Relaxed structures from a DFT study of Sb on Si's site in Si3N4 (P63/m)

They can include metastable forms and reference structures, such as a clean host or a free molecule. Learned potentials proposed many of the starting structures, and made any amorphous part.

A periodic cell (N96SbSi71, charge +1), relaxed in HSE06:
168
Lattice="0 -13.1593 0 11.3963 -6.5797 0 -3.7988 6.5797 11.6104" pbc="T T T"
Si 6.209 -7.729 0.629
N 8.618 -15.32 0.73
Si 5.388 -14.679 0.725
Si 10.026 -14.315 0.735
N 5.21 -12.957 0.726
N 1.367 -11.196 0.722
N 8.975 -11.18 0.745
Si -0.215 -10.496 0.723
Si 7.388 -10.485 0.735
N -0.003 -8.784 0.721
N 4.815 -8.754 0.716
N 7.592 -8.758 0.746
Si 1.582 -8.104 0.714
Si 9.198 -8.09 0.722
N 1.412 -6.381 0.72
N 8.996 -6.37 0.723
N 5.17 -4.547 0.69
Si 3.57 -3.887 0.711
N 1.038 -2.187 0.712
N 3.795 -2.18 0.726
Si 2.42 -1.146 0.717
N 6.174 -6.671 1.999
Si 3.969 -9.284 2.138
Si 6.007 -4.945 2.134
N 10.378 -17.583 2.181
Si 7.822 -15.797 2.184
N 6.223 -15.132 2.18
N 2.384 -13.371 2.174
N 10.018 -13.372 2.18
Si 5.173 -12.018 2.175
Si 2.195 -11.655 2.17
Si 9.833 -11.657 2.175
N 3.789 -10.987 2.161
N 6.579 -10.995 2.185
N 2.411 -8.559 2.165
N 10.077 -8.524 2.159
Si 1.393 -5.44 2.175
Si 8.966 -5.419 2.167
N 0.018 -4.395 2.174
N 2.792 -4.414 2.172
N 7.611 -4.351 2.183
Si 0.248 -2.688 2.164
N 8.622 -15.301 3.634
Si 5.389 -14.68 3.631
Si 10.037 -14.307 3.637
N 5.206 -12.958 3.63
N 9.002 -11.257 3.635
N 1.372 -11.195 3.622
Si 7.427 -10.597 3.632
Si -0.21 -10.493 3.625
N 7.765 -8.9 3.628
N 0.003 -8.783 3.63
N 4.725 -8.819 3.629
Si 1.591 -8.111 3.629
Si 9.298 -8.105 3.626
Sb 6.286 -7.681 3.628
N 1.427 -6.386 3.629
N 8.918 -6.398 3.627
N 5.181 -4.615 3.629
Si 3.582 -3.909 3.628
N 1.039 -2.195 3.624
N 3.805 -2.199 3.627
Si 2.426 -1.16 3.62
Si 5.173 -12.017 5.084
Si 2.196 -11.654 5.073
N 3.789 -10.987 5.094
N 6.58 -10.996 5.078
Si 3.969 -9.284 5.12
N 2.412 -8.559 5.092
N -1.379 -6.793 5.095
Si 1.393 -5.44 5.084
Si 8.966 -5.418 5.086
Si -1.564 -5.078 5.095
Si 6.007 -4.945 5.125
N 0.017 -4.396 5.082
N 2.791 -4.414 5.085
N 7.611 -4.35 5.078
Si 0.247 -2.689 5.083
Si 7.823 -2.637 5.083
N 6.223 -1.973 5.082
N -1.319 -1.945 5.092
N 2.383 -0.211 5.066
N -1.019 2.156 5.07
N 6.174 -6.671 5.258
N 8.618 -15.318 6.538
N 5.21 -12.957 6.534
N 1.367 -11.193 6.519
N 8.976 -11.183 6.526
Si -0.217 -10.494 6.527
Si 7.389 -10.487 6.53
N -0.003 -8.783 6.539
N 4.816 -8.755 6.542
N 7.592 -8.759 6.51
Si 1.582 -8.104 6.544
Si 9.198 -8.091 6.529
Si -1.37 -7.734 6.544
N 1.413 -6.381 6.538
N 8.995 -6.371 6.529
Si 3.57 -3.887 6.546
N 1.038 -2.188 6.534
N 3.795 -2.18 6.529
Si 5.388 -1.52 6.537
Si 2.419 -1.147 6.519
Si 6.21 -7.729 6.628
N 5.17 -4.547 6.569
Si 5.178 -12.004 7.982
N 3.798 -10.964 7.984
N 6.578 -10.978 7.978
Si 4.006 -9.253 8.002
N 2.425 -8.55 7.991
N -1.404 -6.778 7.986
N 6.174 -6.765 8.039
Si 1.376 -5.428 7.988
Si -1.592 -5.057 7.985
Si 6.002 -5.036 8.012
N -0.002 -4.388 7.98
N 2.774 -4.402 7.993
N 7.596 -4.381 7.984
Si 0.212 -2.677 7.975
Si 7.809 -2.665 7.984
N -1.373 -1.968 7.976
N 6.225 -1.965 7.986
N 2.386 -0.194 7.959
Si -2.425 1.156 7.985
Si 2.205 1.527 7.969
N -1.025 2.173 7.976
Si 7.382 -10.483 9.433
N -0.003 -8.767 9.436
N 4.818 -8.752 9.447
N 7.593 -8.768 9.43
Si 1.588 -8.097 9.44
Si -1.38 -7.727 9.435
N 1.41 -6.373 9.439
N -2.43 -4.604 9.432
Si 3.58 -3.899 9.444
N 1.017 -2.173 9.422
N 3.793 -2.184 9.435
Si -2.211 -1.518 9.428
Si 5.388 -1.515 9.433
Si 2.413 -1.147 9.394
N -2.395 0.204 9.431
N 5.205 0.208 9.432
N 1.368 1.985 9.413
Si -0.219 2.68 9.424
N -2.78 4.41 9.432
Si 6.215 -7.728 9.472
N 5.165 -4.595 9.457
N 2.374 -0.186 10.829
Si 5.174 -12.003 10.879
N 3.797 -10.962 10.888
N 6.574 -10.986 10.883
Si 4.009 -9.247 10.895
N 2.427 -8.545 10.888
N -1.411 -6.777 10.882
N 6.192 -6.775 10.909
Si 1.378 -5.425 10.888
Si -1.594 -5.057 10.881
Si 6.006 -5.052 10.9
N -0.002 -4.386 10.881
N 2.777 -4.396 10.898
N 7.596 -4.385 10.886
Si 0.206 -2.675 10.867
Si 7.812 -2.673 10.879
N -1.376 -1.972 10.877
N 6.225 -1.966 10.885
Si -2.423 1.152 10.882
Si 2.203 1.543 10.858
N -1.025 2.175 10.876

A periodic cell (N96SbSi71, charge -1), relaxed in HSE06:
168
Lattice="0 -13.1593 0 11.3963 -6.5797 0 -3.7988 6.5797 11.6104" pbc="T T T"
N 8.607 -15.318 0.72
Si 5.389 -14.663 0.723
Si 10.017 -14.313 0.718
N 5.178 -12.95 0.721
N 1.361 -11.2 0.726
N 8.981 -11.186 0.729
Si -0.221 -10.49 0.719
Si 7.391 -10.481 0.746
N -0.008 -8.779 0.711
N 4.825 -8.754 0.733
N 7.623 -8.77 0.72
Si 1.586 -8.118 0.711
Si 6.238 -7.732 0.75
N 1.422 -6.395 0.71
N 8.98 -6.349 0.746
N 5.148 -4.611 0.713
Si 3.574 -3.905 0.717
N 1.116 -2.264 0.684
N 3.814 -2.193 0.729
Si 2.438 -1.161 0.717
Si 9.213 -8.084 0.776
N 10.213 -8.497 2.098
N 7.519 -4.314 2.139
Si 0.289 -2.785 2.115
N 10.347 -17.545 2.167
Si 7.781 -15.783 2.171
N 6.216 -15.071 2.181
N 2.357 -13.376 2.18
N 9.987 -13.38 2.171
Si 5.182 -11.995 2.177
Si 9.789 -11.656 2.189
Si 2.206 -11.634 2.18
N 3.793 -10.965 2.173
N 6.594 -11.028 2.171
Si 4.007 -9.242 2.189
N 2.402 -8.575 2.162
N 6.17 -6.768 2.176
Si 1.397 -5.474 2.172
Si 8.873 -5.338 2.162
Si 5.964 -5.066 2.174
N 0.009 -4.46 2.164
N 2.772 -4.415 2.172
N 8.6 -15.319 3.627
Si 5.377 -14.649 3.63
Si 10.008 -14.313 3.627
N 5.161 -12.942 3.63
N 1.371 -11.158 3.628
N 8.964 -11.229 3.629
Si -0.234 -10.476 3.626
Si 7.396 -10.417 3.629
N -0.012 -8.772 3.628
N 7.527 -8.802 3.629
N 4.746 -8.692 3.63
Si 1.592 -8.131 3.628
Si 6.275 -7.772 3.629
N 1.438 -6.407 3.628
N 8.831 -6.201 3.627
N 5.145 -4.607 3.629
Si 3.571 -3.911 3.629
N 1.082 -2.3 3.629
N 3.804 -2.199 3.628
Si 2.433 -1.171 3.629
Sb -0.791 -0.606 3.627
Si 5.182 -11.996 5.084
Si 2.206 -11.635 5.076
N 3.793 -10.965 5.086
N 6.594 -11.028 5.088
Si 4.008 -9.242 5.072
N 2.403 -8.575 5.094
N -1.409 -6.8 5.083
N 6.17 -6.769 5.083
Si 1.397 -5.473 5.084
Si 8.873 -5.338 5.091
Si -1.607 -5.076 5.068
Si 5.964 -5.066 5.085
N 0.009 -4.459 5.094
N 2.772 -4.414 5.087
N 7.519 -4.314 5.115
Si 0.289 -2.784 5.142
Si 7.78 -2.623 5.082
N 6.216 -1.911 5.08
N 2.357 -0.217 5.078
N -1.05 2.194 5.086
N -1.183 -1.918 5.156
N 8.607 -15.318 6.531
N 5.177 -12.949 6.541
N 1.361 -11.201 6.529
N 8.98 -11.186 6.529
Si -0.221 -10.491 6.533
Si 7.389 -10.481 6.513
N -0.008 -8.779 6.547
N 4.824 -8.753 6.529
N 7.623 -8.77 6.537
Si 1.586 -8.118 6.542
Si 9.213 -8.085 6.478
Si -1.38 -7.734 6.534
Si 6.238 -7.732 6.509
N 1.423 -6.395 6.546
N 8.98 -6.351 6.506
N 5.149 -4.611 6.545
Si 3.574 -3.904 6.543
N 3.814 -2.193 6.528
Si 5.389 -1.503 6.54
Si 2.438 -1.161 6.543
N 1.116 -2.264 6.574
Si 5.176 -12 7.985
N 3.795 -10.963 7.985
N 6.581 -10.986 7.977
Si 4.018 -9.25 7.977
N 2.426 -8.56 7.991
N -1.403 -6.782 7.983
N 6.193 -6.787 7.977
Si 1.38 -5.431 7.99
Si -1.59 -5.057 7.979
Si 6 -5.065 7.983
N 0.001 -4.39 7.992
N 2.781 -4.414 7.996
N 7.591 -4.386 7.984
Si 0.221 -2.674 7.997
Si 7.804 -2.673 7.978
N 6.227 -1.959 7.987
N -1.354 -1.947 7.968
N 2.387 -0.206 7.987
Si -2.429 1.147 7.974
Si 2.207 1.519 7.981
N -1.025 2.168 7.983
Si 7.383 -10.487 9.426
N -0.001 -8.776 9.438
N 4.821 -8.752 9.433
N 7.602 -8.775 9.432
Si 1.59 -8.101 9.438
Si -1.379 -7.733 9.431
Si 6.225 -7.732 9.426
N 1.406 -6.378 9.44
N -2.428 -4.613 9.432
N 5.172 -4.611 9.438
Si 3.588 -3.908 9.444
N 1.025 -2.175 9.448
N 3.804 -2.194 9.431
Si -2.201 -1.525 9.416
Si 5.395 -1.516 9.447
Si 2.425 -1.154 9.445
N -2.395 0.199 9.426
N 5.201 0.207 9.436
N 1.369 1.965 9.431
Si -0.215 2.667 9.431
N -2.776 4.404 9.421
Si 5.17 -12.01 10.889
N 3.793 -10.964 10.879
N 6.573 -10.989 10.878
Si 4.009 -9.252 10.881
N 2.429 -8.543 10.887
N -1.414 -6.784 10.883
N 6.195 -6.784 10.88
Si 1.379 -5.42 10.888
Si -1.592 -5.058 10.884
Si 6.008 -5.06 10.889
N -0.003 -4.385 10.885
N 2.784 -4.406 10.893
N 7.598 -4.39 10.877
Si 0.218 -2.67 10.897
Si 7.816 -2.675 10.873
N -1.372 -1.98 10.874
N 6.243 -1.943 10.895
N 2.396 -0.206 10.892
Si -2.422 1.145 10.876
Si 2.202 1.514 10.887
N -1.021 2.163 10.875

A periodic cell (N96SbSi71, charge +1), relaxed in DD-r2SCAN (24.8% exact exchange):
168
Lattice="0 -13.1054 0 11.3496 -6.5527 0 -3.7832 6.5527 11.5686" pbc="T T T"
Si 6.181 -7.7 0.627
N 8.579 -15.26 0.728
Si 5.364 -14.617 0.723
Si 9.982 -14.259 0.732
N 5.187 -12.902 0.724
N 1.362 -11.152 0.72
N 8.939 -11.136 0.742
Si -0.213 -10.454 0.721
Si 7.359 -10.444 0.732
N -0.005 -8.748 0.719
N 4.792 -8.721 0.714
N 7.559 -8.723 0.743
Si 1.573 -8.069 0.712
Si 9.159 -8.055 0.72
N 1.405 -6.354 0.718
N 8.957 -6.343 0.721
N 5.15 -4.531 0.688
Si 3.557 -3.873 0.708
N 1.03 -2.18 0.71
N 3.779 -2.173 0.724
Si 2.407 -1.144 0.715
N 6.149 -6.648 1.994
Si 3.948 -9.247 2.131
Si 5.982 -4.931 2.126
N 10.336 -17.51 2.173
Si 7.786 -15.733 2.176
N 6.194 -15.069 2.173
N 2.373 -13.32 2.167
N 9.975 -13.321 2.173
Si 5.152 -11.967 2.168
Si 2.186 -11.611 2.163
Si 9.792 -11.613 2.167
N 3.772 -10.944 2.153
N 6.553 -10.949 2.178
N 2.397 -8.524 2.158
N 10.032 -8.49 2.152
Si 1.388 -5.417 2.167
Si 8.93 -5.395 2.16
N 0.016 -4.378 2.167
N 2.781 -4.396 2.164
N 7.578 -4.335 2.175
Si 0.242 -2.677 2.156
N 8.583 -15.242 3.621
Si 5.365 -14.618 3.618
Si 9.992 -14.252 3.624
N 5.183 -12.903 3.617
N 1.367 -11.151 3.609
N 8.966 -11.213 3.622
Si 7.399 -10.554 3.619
Si -0.208 -10.451 3.613
N 7.73 -8.863 3.615
N 4.701 -8.786 3.616
N 0.002 -8.748 3.617
Si 1.582 -8.076 3.616
Si 9.257 -8.07 3.613
Sb 6.255 -7.654 3.616
N 1.42 -6.359 3.616
N 8.882 -6.371 3.614
N 5.161 -4.599 3.617
Si 3.569 -3.895 3.616
N 1.031 -2.189 3.611
N 3.788 -2.191 3.614
Si 2.413 -1.159 3.608
N 2.372 -0.214 5.048
Si 5.152 -11.967 5.066
Si 2.186 -11.61 5.055
N 3.772 -10.944 5.076
N 6.554 -10.95 5.06
Si 3.948 -9.247 5.102
N 2.398 -8.524 5.074
N -1.374 -6.768 5.076
Si 1.388 -5.417 5.066
Si 8.93 -5.395 5.068
Si -1.558 -5.061 5.077
Si 5.983 -4.93 5.107
N 0.016 -4.379 5.064
N 2.781 -4.396 5.067
N 7.579 -4.334 5.06
Si 0.242 -2.678 5.065
Si 7.787 -2.627 5.065
N 6.194 -1.963 5.064
N -1.318 -1.938 5.074
N -1.015 2.148 5.052
N 6.149 -6.648 5.237
N 8.579 -15.258 6.514
N 5.187 -12.902 6.511
N 1.362 -11.149 6.496
N 8.94 -11.139 6.503
Si -0.214 -10.453 6.504
Si 7.361 -10.445 6.507
N -0.004 -8.748 6.516
N 4.793 -8.721 6.519
N 7.559 -8.724 6.488
Si 1.573 -8.069 6.521
Si 9.158 -8.056 6.506
Si -1.367 -7.705 6.521
N 1.406 -6.353 6.515
N 8.957 -6.343 6.506
N 5.15 -4.531 6.546
Si 3.557 -3.873 6.523
N 1.03 -2.181 6.511
N 3.778 -2.172 6.505
Si 5.364 -1.512 6.513
Si 2.406 -1.145 6.496
Si 6.182 -7.7 6.604
N 6.552 -10.933 7.949
Si 0.207 -2.666 7.947
N -1.371 -1.96 7.948
N 2.375 -0.197 7.93
Si 2.195 1.517 7.94
N -1.02 2.165 7.948
Si 5.157 -11.954 7.953
N 3.781 -10.92 7.955
Si 3.985 -9.216 7.974
N 2.411 -8.515 7.962
N -1.4 -6.754 7.958
N 6.147 -6.742 8.01
Si 1.371 -5.405 7.959
Si -1.586 -5.04 7.956
Si 5.977 -5.019 7.983
N -0.004 -4.371 7.952
N 2.763 -4.383 7.964
N 7.563 -4.364 7.956
Si 7.773 -2.655 7.956
N 6.196 -1.957 7.957
Si -2.414 1.153 7.956
Si 7.354 -10.442 9.4
N -0.005 -8.732 9.402
N 4.795 -8.719 9.414
N 7.56 -8.733 9.397
Si 1.579 -8.062 9.406
Si -1.377 -7.698 9.402
Si 6.186 -7.699 9.438
N 1.403 -6.346 9.405
N -2.419 -4.587 9.398
N 5.145 -4.578 9.423
Si 3.567 -3.884 9.41
N 1.01 -2.166 9.389
N 3.776 -2.176 9.401
Si -2.204 -1.51 9.394
Si 5.364 -1.507 9.4
Si 2.4 -1.146 9.361
N -2.387 0.205 9.397
N 5.182 0.208 9.398
N 1.363 1.975 9.379
Si -0.217 2.667 9.391
N -2.772 4.39 9.399
Si 5.153 -11.952 10.84
N 3.78 -10.918 10.849
N 6.548 -10.94 10.844
N 2.414 -8.51 10.85
N -1.406 -6.753 10.843
Si 1.373 -5.402 10.849
Si -1.588 -5.04 10.842
N -0.003 -4.369 10.842
N 7.564 -4.368 10.847
Si 0.201 -2.664 10.828
Si 7.776 -2.662 10.841
N -1.374 -1.964 10.838
N 6.196 -1.957 10.846
N 2.363 -0.189 10.79
Si -2.412 1.148 10.843
Si 2.193 1.533 10.819
N -1.02 2.167 10.837
Si 3.988 -9.21 10.856
N 6.165 -6.751 10.87
Si 5.981 -5.035 10.861
N 2.766 -4.378 10.859

A periodic cell (N96SbSi71, charge -1), relaxed in DD-r2SCAN (24.8% exact exchange):
168
Lattice="0 -13.1054 0 11.3496 -6.5527 0 -3.7832 6.5527 11.5686" pbc="T T T"
N 8.571 -15.257 0.717
Si 5.368 -14.601 0.72
Si 9.976 -14.257 0.716
N 5.16 -12.896 0.718
N 1.359 -11.157 0.724
N 8.948 -11.142 0.726
Si -0.216 -10.448 0.717
Si 7.365 -10.44 0.743
N -0.005 -8.744 0.708
N 4.804 -8.719 0.73
N 7.592 -8.735 0.717
Si 1.581 -8.084 0.709
Si 6.212 -7.703 0.746
N 1.418 -6.368 0.707
N 8.946 -6.322 0.744
N 5.132 -4.594 0.71
Si 3.565 -3.89 0.714
N 1.108 -2.255 0.683
N 3.799 -2.185 0.726
Si 2.427 -1.159 0.715
Si 9.174 -8.05 0.774
N 10.168 -8.467 2.092
N 7.49 -4.297 2.132
Si 0.287 -2.775 2.109
N 10.306 -17.469 2.159
Si 7.749 -15.718 2.163
N 6.19 -15.01 2.173
N 2.351 -13.324 2.173
N 9.948 -13.328 2.164
Si 5.165 -11.945 2.169
Si 2.2 -11.59 2.173
Si 9.752 -11.612 2.18
N 6.571 -10.982 2.163
N 3.78 -10.92 2.166
Si 3.991 -9.204 2.181
N 2.393 -8.539 2.154
N 6.148 -6.743 2.167
Si 1.396 -5.451 2.164
Si 8.84 -5.314 2.154
Si 5.943 -5.048 2.165
N 0.012 -4.443 2.156
N 2.765 -4.397 2.164
N 8.564 -15.257 3.614
Si 5.356 -14.588 3.617
Si 9.967 -14.256 3.614
N 5.143 -12.888 3.617
N 8.933 -11.184 3.616
N 1.369 -11.113 3.615
Si -0.229 -10.432 3.613
Si 7.372 -10.376 3.616
N 7.497 -8.767 3.616
N -0.009 -8.735 3.615
N 4.729 -8.659 3.617
Si 1.587 -8.095 3.614
Si 6.251 -7.74 3.616
N 1.435 -6.379 3.615
N 8.799 -6.172 3.613
N 5.129 -4.59 3.616
Si 3.562 -3.897 3.616
N 1.078 -2.294 3.615
N 3.79 -2.192 3.615
Si 2.424 -1.17 3.616
Sb -0.797 -0.612 3.614
Si 5.165 -11.946 5.066
Si 2.2 -11.59 5.057
N 6.571 -10.982 5.07
N 3.78 -10.92 5.067
Si 3.991 -9.204 5.053
N 2.393 -8.54 5.075
N -1.401 -6.775 5.065
N 6.147 -6.743 5.065
Si 1.397 -5.45 5.066
Si 8.84 -5.314 5.073
Si -1.597 -5.058 5.051
Si 5.943 -5.048 5.066
N 0.012 -4.443 5.076
N 2.766 -4.396 5.068
N 7.49 -4.297 5.096
Si 0.287 -2.775 5.123
Si 7.748 -2.612 5.064
N -1.181 -1.915 5.136
N 6.189 -1.904 5.062
N 2.352 -0.219 5.059
N -1.043 2.189 5.067
N 8.571 -15.257 6.508
N 5.159 -12.895 6.517
N 1.359 -11.157 6.505
N 8.948 -11.142 6.506
Si -0.216 -10.449 6.509
Si 7.364 -10.44 6.49
N -0.005 -8.744 6.523
N 4.804 -8.719 6.505
N 7.592 -8.735 6.513
Si 1.581 -8.083 6.518
Si 9.174 -8.051 6.454
Si -1.375 -7.705 6.511
Si 6.212 -7.703 6.486
N 1.419 -6.367 6.523
N 8.946 -6.324 6.482
N 5.132 -4.594 6.521
Si 3.565 -3.889 6.519
N 1.108 -2.255 6.548
N 3.8 -2.185 6.505
Si 5.367 -1.495 6.517
Si 2.428 -1.159 6.518
N 6.558 -10.94 7.948
Si 4.001 -9.213 7.948
N 6.169 -6.762 7.949
Si 7.771 -2.662 7.95
N -1.349 -1.939 7.939
Si -2.415 1.143 7.945
Si 5.159 -11.95 7.956
N 3.781 -10.919 7.956
N 2.416 -8.524 7.962
N -1.395 -6.757 7.954
Si 1.378 -5.407 7.961
Si -1.58 -5.04 7.951
Si 5.979 -5.048 7.954
N 0.003 -4.373 7.963
N 2.773 -4.395 7.967
N 7.563 -4.368 7.955
Si 0.219 -2.663 7.967
N 6.201 -1.951 7.958
N 2.379 -0.208 7.957
Si 2.2 1.509 7.952
N -1.017 2.161 7.953
Si 7.358 -10.446 9.392
N 0.001 -8.741 9.404
N 4.801 -8.718 9.399
N 7.573 -8.74 9.397
Si 1.585 -8.066 9.404
Si -1.373 -7.704 9.397
Si 6.2 -7.703 9.392
N 1.402 -6.35 9.406
N -2.414 -4.596 9.398
N 5.155 -4.594 9.404
Si 3.578 -3.893 9.41
N 1.021 -2.168 9.413
N 3.79 -2.185 9.397
Si -2.191 -1.517 9.381
Si 5.374 -1.508 9.414
Si 2.415 -1.152 9.41
N -2.383 0.2 9.391
N 5.181 0.208 9.402
N 1.368 1.955 9.396
Si -0.21 2.655 9.397
N -2.765 4.384 9.387
Si 5.153 -11.959 10.85
N 3.779 -10.92 10.84
N 6.55 -10.943 10.839
Si 3.992 -9.214 10.842
N 2.418 -8.508 10.848
N -1.406 -6.76 10.845
N 6.171 -6.759 10.841
Si 1.377 -5.397 10.849
Si -1.583 -5.041 10.846
Si 5.986 -5.042 10.849
N -0.001 -4.368 10.846
N 7.569 -4.373 10.838
Si 7.783 -2.664 10.834
N -1.367 -1.972 10.834
Si -2.408 1.142 10.837
Si 2.196 1.505 10.847
N -1.013 2.156 10.836
N 2.777 -4.388 10.854
Si 0.216 -2.66 10.857
N 6.216 -1.935 10.856
N 2.388 -0.208 10.852

A periodic cell (N96SbSi71, charge +1), relaxed in r2SCAN:
168
Lattice="0 -13.173 0 11.4081 -6.5865 0 -3.8027 6.5865 11.6245" pbc="T T T"
Si 6.212 -7.741 0.629
N 8.624 -15.337 0.732
Si 5.391 -14.692 0.726
Si 10.033 -14.332 0.736
N 5.213 -12.969 0.727
N 1.369 -11.21 0.724
N 8.985 -11.194 0.746
Si -0.214 -10.509 0.724
Si 7.397 -10.498 0.736
N -0.004 -8.794 0.722
N 4.817 -8.767 0.716
N 7.598 -8.768 0.747
Si 1.581 -8.111 0.715
Si 9.206 -8.097 0.723
N 1.413 -6.387 0.722
N 9.004 -6.375 0.725
N 5.176 -4.553 0.69
Si 3.575 -3.892 0.712
N 1.036 -2.191 0.713
N 3.798 -2.183 0.728
Si 2.419 -1.15 0.718
N 6.174 -6.678 1.997
Si 3.97 -9.295 2.141
Si 6.013 -4.953 2.136
N 10.389 -17.601 2.184
Si 7.826 -15.813 2.187
N 6.227 -15.145 2.183
N 2.384 -13.388 2.177
N 10.027 -13.389 2.183
Si 5.178 -12.029 2.178
Si 2.197 -11.671 2.173
Si 9.843 -11.673 2.178
N 3.791 -11 2.163
N 6.587 -11.008 2.188
N 2.411 -8.568 2.168
N 10.086 -8.532 2.162
Si 1.395 -5.445 2.178
Si 8.975 -5.423 2.17
N 0.016 -4.401 2.178
N 2.795 -4.419 2.175
N 7.618 -4.356 2.186
Si 0.244 -2.691 2.166
N 8.628 -15.318 3.638
Si 5.392 -14.693 3.636
Si 10.044 -14.325 3.642
N 5.209 -12.97 3.635
N 9.011 -11.272 3.639
N 1.373 -11.209 3.627
Si 7.436 -10.611 3.637
Si -0.209 -10.505 3.63
N 7.777 -8.914 3.633
N 0.002 -8.793 3.635
N 4.727 -8.835 3.634
Si 1.591 -8.118 3.634
Si 9.307 -8.111 3.631
Sb 6.291 -7.691 3.633
N 1.428 -6.392 3.634
N 8.927 -6.404 3.631
N 5.187 -4.62 3.634
Si 3.587 -3.915 3.633
N 1.037 -2.2 3.628
N 3.807 -2.202 3.632
Si 2.425 -1.164 3.625
Si 5.179 -12.029 5.091
Si 2.197 -11.67 5.08
N 3.791 -11 5.101
N 6.588 -11.009 5.085
Si 3.97 -9.295 5.127
N 2.411 -8.568 5.099
N -1.381 -6.803 5.101
Si 1.395 -5.445 5.09
Si 8.975 -5.422 5.093
Si -1.566 -5.087 5.102
Si 6.013 -4.953 5.132
N 0.016 -4.402 5.088
N 2.795 -4.419 5.092
N 7.618 -4.355 5.085
Si 0.244 -2.692 5.09
Si 7.827 -2.639 5.09
N 6.227 -1.972 5.089
N -1.322 -1.946 5.099
N 2.383 -0.215 5.072
N -1.02 2.159 5.076
N 6.175 -6.678 5.27
N 8.623 -15.335 6.546
N 5.213 -12.969 6.543
N 1.368 -11.207 6.527
N 8.985 -11.197 6.535
Si -0.215 -10.507 6.535
Si 7.398 -10.5 6.538
N -0.004 -8.793 6.547
N 7.598 -8.769 6.519
Si 9.205 -8.097 6.537
N 1.414 -6.386 6.546
N 9.003 -6.376 6.538
N 1.036 -2.193 6.542
N 3.798 -2.183 6.537
Si 5.392 -1.519 6.545
Si 2.418 -1.151 6.527
N 4.818 -8.767 6.552
Si 1.582 -8.11 6.553
Si -1.374 -7.745 6.553
Si 6.212 -7.741 6.637
N 5.176 -4.553 6.578
Si 3.575 -3.892 6.555
Si 5.184 -12.016 7.992
N 3.8 -10.977 7.995
N 6.585 -10.99 7.988
Si 4.005 -9.264 8.013
N 2.424 -8.559 8.001
N -1.407 -6.788 7.997
N 6.178 -6.776 8.049
Si 1.379 -5.433 7.998
Si -1.594 -5.066 7.995
Si 6.008 -5.045 8.022
N -0.004 -4.393 7.99
N 2.777 -4.407 8.003
N 7.602 -4.386 7.994
Si 0.208 -2.68 7.985
Si 7.813 -2.668 7.995
N -1.378 -1.969 7.986
N 6.228 -1.966 7.996
N 2.386 -0.198 7.968
Si -2.427 1.158 7.995
Si 2.206 1.525 7.979
N -1.026 2.175 7.986
Si 7.391 -10.496 9.445
N -0.005 -8.778 9.448
N 7.599 -8.778 9.442
Si -1.385 -7.738 9.447
N -2.432 -4.611 9.443
N 1.015 -2.177 9.433
N 3.796 -2.188 9.446
Si -2.215 -1.518 9.44
Si 5.391 -1.515 9.445
Si 2.412 -1.152 9.406
N -2.399 0.205 9.443
N 5.209 0.209 9.444
N 1.369 1.985 9.424
Si -0.218 2.681 9.436
N -2.786 4.413 9.444
N 4.82 -8.763 9.46
Si 1.588 -8.104 9.452
Si 6.218 -7.739 9.484
N 1.411 -6.379 9.451
N 5.171 -4.602 9.469
Si 3.585 -3.905 9.455
N 2.374 -0.19 10.841
Si 5.18 -12.014 10.893
N 3.799 -10.974 10.902
N 6.582 -10.998 10.896
Si 4.009 -9.257 10.909
N 2.427 -8.554 10.902
N -1.414 -6.787 10.896
N 6.196 -6.785 10.923
Si 1.38 -5.43 10.901
Si -1.596 -5.066 10.894
Si 6.012 -5.061 10.913
N -0.003 -4.392 10.894
N 2.78 -4.401 10.911
N 7.603 -4.391 10.9
Si 0.202 -2.679 10.88
Si 7.816 -2.676 10.893
N -1.38 -1.974 10.89
N 6.229 -1.967 10.898
Si -2.425 1.154 10.895
Si 2.204 1.541 10.871
N -1.025 2.177 10.889
